Relaxed structures: RbCl2

In RbCl2, one Cl atom in 20 (6-fold site) was replaced by F, S or Se. All runs used one cell of 30 atoms, in which the atoms and the lattice relaxed.

RbCl2 (I4/mmm), relaxed in r2SCAN:
{"group": "I4/mmm", "cell": {"a": 4.525, "c": 20.678}, "sites": [["Cl", "4e", 0, 0, 0.3143], ["Cl", "4e", 0, 0, 0.4479], ["Rb", "4e", 0, 0, 0.1545]]}

F substituting for Cl (6-fold site) in RbCl2 (I4/mmm), 1 in 20, relaxed in r2SCAN:
{"group": "I4", "cell": {"a": 10.008, "c": 20.52}, "sites": [["Cl", "2a", 0, 0, 0.5215], ["Cl", "2a", 0, 0, 0.6548], ["Cl", "2a", 0, 0, 0.759], ["Cl", "8c", 0.0945, 0.6951, 0.386], ["Cl", "8c", 0.1008, 0.6943, 0.2538], ["Cl", "8c", 0.1034, 0.6981, 0.0117], ["Cl", "8c", 0.1034, 0.6957, 0.149], ["F", "2a", 0, 0, 0.8768], ["Rb", "2a", 0, 0, 0.0129], ["Rb", "2a", 0, 0, 0.3578], ["Rb", "8c", 0.0969, 0.7186, 0.854], ["Rb", "8c", 0.1012, 0.6963, 0.5497]]}

F substituting for Cl (6-fold site) in RbCl2 (I4/mmm), 1 in 20, relaxed in PBEsol:
{"group": "I4", "cell": {"a": 9.93, "c": 20.18}, "sites": [["Cl", "2a", 0, 0, 0.5223], ["Cl", "2a", 0, 0, 0.6542], ["Cl", "2a", 0, 0, 0.7606], ["Cl", "8c", 0.0956, 0.6957, 0.386], ["Cl", "8c", 0.1017, 0.6945, 0.2544], ["Cl", "8c", 0.1034, 0.6976, 0.012], ["Cl", "8c", 0.1038, 0.6955, 0.1473], ["F", "2a", 0, 0, 0.8775], ["Rb", "2a", 0, 0, 0.0138], ["Rb", "2a", 0, 0, 0.3572], ["Rb", "8c", 0.097, 0.7166, 0.8529], ["Rb", "8c", 0.1015, 0.6965, 0.551]]}

F substituting for Cl (6-fold site) in RbCl2 (I4/mmm), 1 in 20, relaxed in r2SCAN+rVV10:
{"group": "I4", "cell": {"a": 9.805, "c": 20.157}, "sites": [["Cl", "2a", 0, 0, 0.5166], ["Cl", "2a", 0, 0, 0.6461], ["Cl", "2a", 0, 0, 0.7536], ["Cl", "8c", 0.0922, 0.6957, 0.3887], ["Cl", "8c", 0.0982, 0.6959, 0.2568], ["Cl", "8c", 0.1019, 0.6974, 0.1489], ["Cl", "8c", 0.1042, 0.696, 0.0101], ["F", "2a", 0, 0, 0.877], ["Rb", "2a", 0, 0, 0.0155], ["Rb", "2a", 0, 0, 0.3497], ["Rb", "8c", 0.0963, 0.7215, 0.8515], ["Rb", "8c", 0.1024, 0.6959, 0.5545]]}

S substituting for Cl (6-fold site) in RbCl2 (I4/mmm), 1 in 20, spin-polarized, relaxed in r2SCAN:
{"group": "I4", "cell": {"a": 10.12, "c": 20.789}, "sites": [["Cl", "2a", 0, 0, 0.4985], ["Cl", "2a", 0, 0, 0.6237], ["Cl", "2a", 0, 0, 0.7842], ["Cl", "8c", 0.0963, 0.7024, 0.149], ["Cl", "8c", 0.0973, 0.7032, 0.2527], ["Cl", "8c", 0.0979, 0.7011, 0.0159], ["Cl", "8c", 0.1, 0.7061, 0.3854], ["Rb", "2a", 0, 0, 0.0516], ["Rb", "2a", 0, 0, 0.3383], ["Rb", "8c", 0.0985, 0.6958, 0.8561], ["Rb", "8c", 0.0993, 0.7026, 0.5456], ["S", "2a", 0, 0, 0.8847]]}

S substituting for Cl (6-fold site) in RbCl2 (I4/mmm), 1 in 20, spin-polarized, relaxed in PBEsol:
{"group": "I4", "cell": {"a": 10.01, "c": 20.44}, "sites": [["Cl", "2a", 0, 0, 0.0965], ["Cl", "2a", 0, 0, 0.2288], ["Cl", "2a", 0, 0, 0.3787], ["Cl", "8c", 0.0953, 0.7036, 0.616], ["Cl", "8c", 0.0959, 0.7028, 0.7474], ["Cl", "8c", 0.098, 0.7029, 0.8534], ["Cl", "8c", 0.1019, 0.7045, 0.9852], ["Rb", "2a", 0, 0, 0.6606], ["Rb", "2a", 0, 0, 0.9389], ["Rb", "8c", 0.0974, 0.7065, 0.147], ["Rb", "8c", 0.0999, 0.6933, 0.4551], ["S", "2a", 0, 0, 0.4802]]}

S substituting for Cl (6-fold site) in RbCl2 (I4/mmm), 1 in 20, spin-polarized, relaxed in r2SCAN+rVV10:
{"group": "I4", "cell": {"a": 9.922, "c": 20.341}, "sites": [["Cl", "2a", 0, 0, 0.4995], ["Cl", "2a", 0, 0, 0.6272], ["Cl", "2a", 0, 0, 0.7828], ["Cl", "8c", 0.0978, 0.7007, 0.147], ["Cl", "8c", 0.0983, 0.701, 0.013], ["Cl", "8c", 0.0991, 0.7017, 0.254], ["Cl", "8c", 0.1008, 0.7067, 0.3881], ["Rb", "2a", 0, 0, 0.0532], ["Rb", "2a", 0, 0, 0.337], ["Rb", "8c", 0.0982, 0.6946, 0.8514], ["Rb", "8c", 0.0994, 0.702, 0.5502], ["S", "2a", 0, 0, 0.8857]]}

Se substituting for Cl (6-fold site) in RbCl2 (I4/mmm), 1 in 20, spin-polarized, relaxed in r2SCAN (doubtful: the cell's symmetry or starting geometry may have kept it from a lower structure):
{"group": "I4", "cell": {"a": 10.057, "c": 20.656}, "sites": [["Cl", "2a", 0, 0, 0.4922], ["Cl", "2a", 0, 0, 0.6593], ["Cl", "2a", 0, 0, 0.7918], ["Cl", "8c", 0.0892, 0.7087, 0.0131], ["Cl", "8c", 0.0954, 0.7004, 0.1438], ["Cl", "8c", 0.1017, 0.699, 0.2487], ["Cl", "8c", 0.1104, 0.6989, 0.3837], ["Rb", "2a", 0, 0, 0.0737], ["Rb", "2a", 0, 0, 0.3434], ["Rb", "8c", 0.0932, 0.7172, 0.5467], ["Rb", "8c", 0.1045, 0.6826, 0.849], ["Se", "2a", 0, 0, 0.8996]]}

Se substituting for Cl (6-fold site) in RbCl2 (I4/mmm), 1 in 20, spin-polarized, relaxed in PBEsol (doubtful: the cell's symmetry or starting geometry may have kept it from a lower structure):
{"group": "I4", "cell": {"a": 9.975, "c": 20.327}, "sites": [["Cl", "2a", 0, 0, 0.4956], ["Cl", "2a", 0, 0, 0.661], ["Cl", "2a", 0, 0, 0.7888], ["Cl", "8c", 0.0904, 0.7096, 0.0129], ["Cl", "8c", 0.0959, 0.7009, 0.1429], ["Cl", "8c", 0.1012, 0.6991, 0.25], ["Cl", "8c", 0.1088, 0.6985, 0.3832], ["Rb", "2a", 0, 0, 0.0741], ["Rb", "2a", 0, 0, 0.3451], ["Rb", "8c", 0.0938, 0.7145, 0.5466], ["Rb", "8c", 0.1043, 0.6849, 0.8482], ["Se", "2a", 0, 0, 0.9]]}

Se substituting for Cl (6-fold site) in RbCl2 (I4/mmm), 1 in 20, spin-polarized, relaxed in r2SCAN+rVV10 (doubtful: the cell's symmetry or starting geometry may have kept it from a lower structure):
{"group": "I4", "cell": {"a": 9.847, "c": 20.296}, "sites": [["Cl", "2a", 0, 0, 0.4906], ["Cl", "2a", 0, 0, 0.6584], ["Cl", "2a", 0, 0, 0.7937], ["Cl", "8c", 0.0882, 0.7096, 0.0109], ["Cl", "8c", 0.0963, 0.698, 0.1423], ["Cl", "8c", 0.1037, 0.6969, 0.2502], ["Cl", "8c", 0.1109, 0.6986, 0.386], ["Rb", "2a", 0, 0, 0.077], ["Rb", "2a", 0, 0, 0.3404], ["Rb", "8c", 0.0927, 0.7179, 0.5503], ["Rb", "8c", 0.1043, 0.6831, 0.8443], ["Se", "2a", 0, 0, 0.9036]]}
